Relaxed structures: In0.5625Ga0.4375As/In0.125Al0.875As0.6875Sb0.3125 on InP(001)

Each layer is strained to the substrate's lattice, and an alloy is one quasirandom cell.

A superlattice of the two layers (Al21As42Ga11In16Sb6), relaxed in r2SCAN:
96
Lattice="8.3226 0 0 0 8.3226 0 0 0 35.2563" pbc="T T T"
Ga 4.175 4.21 0.699
In 8.299 4.269 0.705
In 4.179 8.286 0.715
In 8.294 8.208 0.777
As 2.172 4.268 2.139
As 6.143 4.189 2.213
As 2.091 8.207 2.301
As 6.219 8.307 2.379
In 2.088 2.131 3.677
Ga 6.223 2.141 3.66
Ga 2.113 6.18 3.675
Ga 6.205 6.191 3.682
As 8.318 6.137 5.02
As 8.206 2.184 5.126
As 4.16 6.148 5.077
As 4.269 2.178 5.15
Ga 8.283 4.197 6.548
Ga 4.196 4.192 6.567
In 4.197 8.297 6.583
In 8.278 8.287 6.569
As 2.077 4.163 7.88
As 6.243 4.262 8
As 2.082 0.011 8.09
As 6.231 8.221 8.208
In 6.229 2.14 9.585
In 2.102 2.152 9.578
In 2.1 6.183 9.566
Ga 6.232 6.181 9.569
As 8.218 6.208 11.006
As 0.005 2.092 11.129
As 4.274 6.131 11.077
As 4.165 2.193 11.206
Ga 4.208 4.203 12.624
In 4.203 8.284 12.616
In 8.279 8.274 12.624
In 8.286 4.19 12.662
As 2.198 4.27 14.05
As 2.082 8.202 14.148
As 6.131 4.158 14.182
As 6.238 0.002 14.275
In 2.123 2.105 15.547
Ga 6.194 2.107 15.612
Ga 2.117 6.202 15.568
Ga 6.214 6.213 15.589
As 0.009 6.127 16.908
As 8.241 2.192 16.989
As 4.161 6.239 17.004
As 4.239 2.07 17.127
Al 4.181 4.199 18.414
Al 8.308 4.182 18.425
Al 4.173 8.272 18.434
In 8.321 8.299 18.409
As 2.095 4.191 19.778
As 6.233 4.203 19.818
As 2.186 8.284 19.898
As 6.145 8.275 19.898
Al 2.186 2.114 21.143
Al 6.15 2.092 21.148
Al 2.104 6.196 21.279
Al 6.225 6.222 21.283
Sb 0.011 2.09 22.63
As 4.166 2.114 22.6
As 4.172 6.206 22.689
As 8.316 6.202 22.663
Al 4.146 0.035 23.973
Al 4.237 4.122 24.07
Al 0.029 8.215 24.092
Al 8.24 4.235 24.184
Sb 6.213 0.103 25.586
As 6.197 4.057 25.567
Sb 2.127 0.015 25.682
Sb 2.123 4.16 25.658
In 6.114 6.151 27.135
Al 6.222 2.194 27.209
Al 2.231 6.236 27.25
Al 2.089 2.109 27.31
As 8.295 2.2 28.628
As 4.178 2.104 28.689
Sb 0.062 6.156 28.709
As 4.101 6.233 28.804
Al 4.163 0.02 30.113
Al 4.144 4.149 30.135
In 8.304 0.12 30.249
Al 0.005 4.05 30.249
As 2.118 4.132 31.583
As 6.195 4.144 31.551
As 2.233 0.02 31.652
As 6.074 0.013 31.658
Al 2.245 2.099 32.994
Al 6.073 2.11 32.976
Al 2.12 6.218 32.985
Al 6.198 6.212 32.968
Sb 8.316 2.054 34.342
As 8.308 6.261 34.266
As 4.174 6.145 34.41
As 4.164 2.184 34.523
